Relaxed surfaces of C32Rb2Cs4Te9 (Pmm2)

Miller indices refer to the conventional cell with roughly a = 11.7 Å, b = 17.0 Å, c = 4.9 Å. A slab's termination, or an adsorbate's site, needn't be the most stable one. Unless it was free, the lattice is the bulk crystal's, which may come from another functional.

A (001) slab (160 C, 20 Cs, 10 Rb and 45 Te atoms), relaxed in r2SCAN+rVV10 with the first 47 atoms held:
235
Lattice="11.7322 0 0 0 17.0406 0 0 0 39.9246" pbc="T T F"
C 0 0.711 18.011
C 0 3.549 18.011
C 0 4.97 18.011
C 0 7.811 18.011
C 0 9.23 18.011
C 0 12.071 18.011
C 0 13.492 18.011
C 0 16.329 18.011
C 0 1.422 19.238
C 0 2.84 19.238
C 0 5.682 19.238
C 0 7.101 19.239
C 0 9.939 19.239
C 0 11.359 19.238
C 0 14.201 19.238
C 0 15.618 19.238
Te 3.627 2.691 19.472
Te 8.105 2.691 19.472
Te 3.66 8.52 19.468
Te 8.072 8.52 19.468
Te 3.627 14.349 19.472
Te 8.105 14.349 19.472
C 0 0.71 20.465
C 0 3.55 20.465
C 0 4.968 20.465
C 0 7.812 20.465
C 0 9.229 20.465
C 0 12.072 20.465
C 0 13.491 20.465
C 0 16.33 20.465
Te 5.866 2.664 21.095
Te 5.866 8.52 21.138
Te 5.866 14.376 21.095
C 0 1.421 21.692
C 0 2.841 21.692
C 0 5.681 21.693
C 0 7.103 21.692
C 0 9.938 21.692
C 0 11.36 21.693
C 0 14.199 21.692
C 0 15.619 21.692
Rb 3.338 0 21.907
Rb 8.394 0 21.907
Cs 3.434 5.607 21.914
Cs 8.298 5.607 21.914
Cs 3.434 11.434 21.914
Cs 8.298 11.434 21.914
C 0 0.616 8.284
C 0 3.644 8.286
C 0 4.876 8.286
C 0 7.905 8.287
C 0 9.136 8.287
C 0 12.165 8.286
C 0 13.396 8.286
C 0 16.424 8.284
C 0 1.436 9.407
C 0 2.824 9.407
C 0 5.698 9.406
C 0 7.087 9.409
C 0 9.954 9.409
C 0 11.342 9.406
C 0 14.217 9.407
C 0 15.605 9.407
Te 3.686 1.684 9.538
Te 8.046 1.684 9.538
Te 3.686 15.356 9.538
Te 8.046 15.356 9.538
Te 3.697 8.52 9.685
Te 8.035 8.52 9.685
C 0 0.708 10.638
C 0 3.551 10.639
C 0 4.969 10.638
C 0 7.813 10.64
C 0 9.227 10.64
C 0 12.072 10.638
C 0 13.49 10.639
C 0 16.333 10.638
Te 5.866 2.033 11.078
Te 5.866 15.007 11.078
Te 5.866 8.52 11.325
Cs 3.428 5.327 11.673
Cs 8.304 5.327 11.673
Cs 3.428 11.714 11.673
Cs 8.304 11.714 11.673
C 0 1.423 11.869
C 0 2.839 11.87
C 0 5.685 11.871
C 0 7.102 11.87
C 0 9.939 11.87
C 0 11.356 11.871
C 0 14.202 11.87
C 0 15.618 11.869
Rb 3.111 0 12.656
Rb 8.621 0 12.656
C 0 0.712 13.1
C 0 3.55 13.1
C 0 4.971 13.1
C 0 7.812 13.1
C 0 9.229 13.1
C 0 12.07 13.1
C 0 13.49 13.1
C 0 16.329 13.1
Te 3.65 8.52 14.186
Te 8.082 8.52 14.186
C 0 1.424 14.326
C 0 2.841 14.327
C 0 5.683 14.327
C 0 7.101 14.326
C 0 9.939 14.326
C 0 11.358 14.327
C 0 14.199 14.327
C 0 15.617 14.326
Te 3.64 2.85 14.656
Te 8.092 2.85 14.656
Te 3.64 14.191 14.656
Te 8.092 14.191 14.656
C 0 0.71 15.555
C 0 3.551 15.555
C 0 4.969 15.554
C 0 7.812 15.554
C 0 9.229 15.554
C 0 12.072 15.554
C 0 13.49 15.555
C 0 16.33 15.555
Te 5.866 8.52 15.816
Te 5.866 2.767 16.306
Te 5.866 14.274 16.306
C 0 1.423 16.782
C 0 2.842 16.781
C 0 5.68 16.781
C 0 7.102 16.781
C 0 9.938 16.781
C 0 11.36 16.781
C 0 14.199 16.781
C 0 15.618 16.782
Rb 3.382 0 17.015
Rb 8.35 0 17.015
Cs 3.422 5.738 16.965
Cs 8.31 5.738 16.965
Cs 3.422 11.303 16.965
Cs 8.31 11.303 16.965
C 0 0.711 22.923
C 0 3.549 22.923
C 0 4.97 22.923
C 0 7.811 22.923
C 0 9.23 22.923
C 0 12.071 22.923
C 0 13.492 22.923
C 0 16.329 22.923
C 0 1.423 24.15
C 0 2.84 24.15
C 0 5.682 24.15
C 0 7.101 24.151
C 0 9.94 24.151
C 0 11.359 24.15
C 0 14.201 24.15
C 0 15.618 24.15
Te 3.608 2.701 24.384
Te 8.124 2.701 24.384
Te 3.641 8.52 24.385
Te 8.091 8.52 24.385
Te 3.608 14.339 24.384
Te 8.124 14.339 24.384
C 0 0.71 25.379
C 0 3.55 25.38
C 0 4.968 25.38
C 0 7.812 25.38
C 0 9.229 25.38
C 0 12.072 25.38
C 0 13.491 25.38
C 0 16.33 25.379
Te 5.866 2.678 25.973
Te 5.866 8.52 26.011
Te 5.866 14.363 25.973
C 0 1.422 26.607
C 0 2.842 26.607
C 0 5.681 26.608
C 0 7.103 26.607
C 0 9.938 26.607
C 0 11.36 26.608
C 0 14.199 26.607
C 0 15.619 26.607
Rb 3.315 0 26.759
Rb 8.417 0 26.759
Cs 3.41 5.613 26.785
Cs 8.322 5.613 26.785
Cs 3.41 11.428 26.785
Cs 8.322 11.428 26.785
C 0 0.709 27.838
C 0 3.551 27.838
C 0 4.968 27.838
C 0 7.813 27.838
C 0 9.228 27.838
C 0 12.073 27.838
C 0 13.489 27.838
C 0 16.331 27.838
C 0 1.422 29.072
C 0 2.841 29.072
C 0 5.681 29.073
C 0 7.102 29.073
C 0 9.939 29.073
C 0 11.36 29.073
C 0 14.2 29.072
C 0 15.619 29.072
Te 3.593 2.682 29.312
Te 8.139 2.682 29.312
Te 3.593 14.358 29.312
Te 8.139 14.358 29.312
Te 3.617 8.52 29.384
Te 8.115 8.52 29.384
C 0 0.704 30.302
C 0 3.558 30.305
C 0 4.96 30.305
C 0 7.82 30.303
C 0 9.22 30.303
C 0 12.08 30.305
C 0 13.483 30.305
C 0 16.337 30.302
Te 5.866 2.612 30.855
Te 5.866 14.429 30.855
Te 5.866 8.52 30.951
C 0 1.484 31.489
C 0 2.766 31.474
C 0 5.747 31.487
C 0 7.028 31.472
C 0 10.013 31.472
C 0 11.293 31.487
C 0 14.275 31.474
C 0 15.556 31.489
Rb 2.861 0 31.579
Rb 8.871 0 31.579
Cs 3.185 5.552 31.633
Cs 8.547 5.552 31.633
Cs 3.185 11.489 31.633
Cs 8.547 11.489 31.633

A (150) slab (128 C, 16 Cs, 8 Rb and 36 Te atoms), relaxed in r2SCAN+rVV10 with the first 65 atoms held:
188
Lattice="4.9104 0 0 0 61.0858 0 0 0 29.3389" pbc="T T F"
Te 2.721 1.138 12.622
C 1.264 33.998 12.554
C 3.718 33.997 12.555
C 0.035 21.74 12.693
C 2.491 21.741 12.692
Te 2.724 42.334 12.914
Cs 0.256 13 13.034
C 0.035 58.313 12.962
C 2.492 58.313 12.964
C 1.264 46.056 13.102
C 3.718 46.056 13.102
Te 4.391 3.256 13.237
C 1.264 21.543 13.373
C 3.718 21.543 13.373
Cs 0.256 54.599 13.441
C 0.035 9.285 13.512
C 2.492 9.285 13.511
Te 2.724 25.265 13.561
C 0.035 45.858 13.782
C 2.491 45.858 13.783
Te 2.721 5.375 13.853
C 1.264 33.601 13.92
C 3.718 33.601 13.919
C 1.264 9.088 14.192
C 3.718 9.087 14.193
Te 4.347 27.423 14.16
Rb 0.249 37.005 14.169
C 0.035 57.917 14.328
C 2.491 57.917 14.327
Cs 0.256 17.671 14.391
C 0.035 33.403 14.602
C 2.491 33.403 14.603
C 1.264 21.147 14.737
C 3.718 21.147 14.736
Te 2.724 29.566 14.81
Te 2.724 49.299 14.937
C 1.264 57.718 15.011
C 3.718 57.718 15.012
C 0.035 45.462 15.145
C 2.491 45.462 15.144
Cs 0.256 0.108 15.357
C 0.035 20.948 15.42
C 2.491 20.948 15.421
C 1.264 8.692 15.555
C 3.718 8.692 15.554
Rb 0.249 41.86 15.579
Te 4.347 51.442 15.588
C 1.264 45.264 15.827
C 3.718 45.264 15.828
Te 2.721 12.404 15.895
C 0.035 33.007 15.966
C 2.491 33.007 15.965
C 0.035 8.494 16.235
C 2.492 8.494 16.237
Te 2.724 53.6 16.187
Cs 0.256 24.266 16.307
C 1.264 57.322 16.375
C 3.718 57.322 16.374
Te 4.391 14.523 16.51
C 1.264 32.809 16.645
C 3.718 32.809 16.646
Cs 0.256 4.779 16.714
C 0.035 20.552 16.785
C 2.492 20.552 16.784
Te 2.724 36.531 16.834
Te 2.489 47.113 7.141
Te 1.281 24.912 7.545
Te 3.721 10.671 7.624
Te 3.573 27.153 7.747
C 1.856 34.985 8.473
C 3.13 35.04 8.486
C 1.269 60.672 8.65
C 3.713 60.688 8.66
Cs 0.13 37.674 8.846
C 0.079 23.621 8.875
C 2.433 23.672 8.91
C 1.316 46.844 8.92
C 3.664 46.842 8.919
C 0.035 60.183 9.139
C 2.491 60.184 9.149
Rb 0.281 19.788 9.343
C 2.545 10.283 9.373
C 4.893 10.283 9.373
C 3.713 23.333 9.411
Cs 0.118 2.222 9.451
C 1.257 23.195 9.521
C 0.034 46.766 9.505
C 2.49 46.733 9.685
C 1.307 34.685 9.779
C 3.679 34.682 9.779
Te 0.256 52.973 9.941
C 1.264 10.169 9.952
Te 2.9 28.379 10.038
C 3.718 10.128 10.131
Te 2.65 14.12 10.25
Cs 0.265 43.426 10.276
C 0.035 59.368 10.336
C 2.491 59.358 10.334
C 0.036 34.534 10.397
C 2.493 34.506 10.559
C 1.261 22.514 10.745
C 3.714 22.586 10.702
Te 4.374 16.152 10.751
Rb 0.358 25.891 10.974
C 0.035 46.521 10.981
C 1.263 59.046 10.966
C 3.719 59.039 10.964
C 2.491 46.505 11.063
Cs 0.249 6.634 11.319
Te 2.706 52.528 11.322
C 1.264 9.849 11.412
C 0.019 22.258 11.367
C 2.501 22.253 11.366
C 3.718 9.829 11.493
Te 2.772 18.328 11.478
Te 2.656 38.055 11.63
C 1.251 46.376 11.714
C 3.73 46.376 11.716
C 0.035 34.186 11.833
C 2.492 34.167 11.897
Cs 0.237 49.646 11.99
C 0.048 9.677 12.141
C 2.478 9.662 12.138
Rb 0.274 30.583 12.111
Te 4.333 40.177 12.195
C 1.263 58.529 12.289
C 3.718 58.521 12.285
Te 2.701 16.628 17.1
C 0.035 57.187 17.069
C 2.492 57.184 17.07
C 1.264 44.845 17.19
C 3.718 44.842 17.188
C 1.264 20.38 17.439
Rb 0.218 48.118 17.374
C 3.717 20.386 17.512
C 0.022 8.005 17.576
C 2.504 8.013 17.577
Te 4.321 38.684 17.573
Cs 0.24 29.256 17.727
C 0.035 44.602 17.86
C 2.491 44.622 17.863
C 1.252 32.502 18.036
C 3.73 32.502 18.034
C 1.263 7.77 18.197
C 3.717 7.729 18.271
Cs 0.262 11.134 18.339
Te 2.702 40.789 18.29
Te 2.71 26.362 18.438
C 0.035 57.049 18.485
C 2.492 57.043 18.483
Te 2.643 60.994 18.569
C 2.491 32.379 18.689
C 1.263 20.086 18.79
C 0.035 32.368 18.771
Rb 0.261 53.731 18.829
C 3.717 20.088 18.955
Te 0.178 1.297 19.065
C 0.036 44.042 19.195
C 2.49 44.072 19.194
C 1.265 57.06 19.193
C 3.718 57.067 19.199
C 1.263 7.218 19.481
Cs 0.276 35.474 19.487
C 3.717 7.136 19.643
C 2.451 19.94 19.577
C 0.074 19.99 19.587
Cs 0.236 16.841 19.848
Te 0.259 25.938 19.82
C 1.27 43.736 19.815
C 3.711 43.715 19.813
C 2.49 32.175 20.07
C 0.088 6.895 20.181
C 2.437 6.898 20.183
Te 2.635 49.011 20.208
C 0.034 32.147 20.25
Te 0.177 50.324 20.313
C 1.265 57.309 20.616
C 3.72 57.311 20.629
C 1.316 32.081 20.837
C 3.664 32.083 20.837
C 1.891 19.694 20.887
C 0.625 19.783 20.908
Cs 0.108 41.426 21.242
C 0.045 57.553 21.291
C 2.485 57.568 21.288
Te 1.262 6.144 21.813
Rb 3.777 60.055 22.071
Te 2.489 31.857 22.621
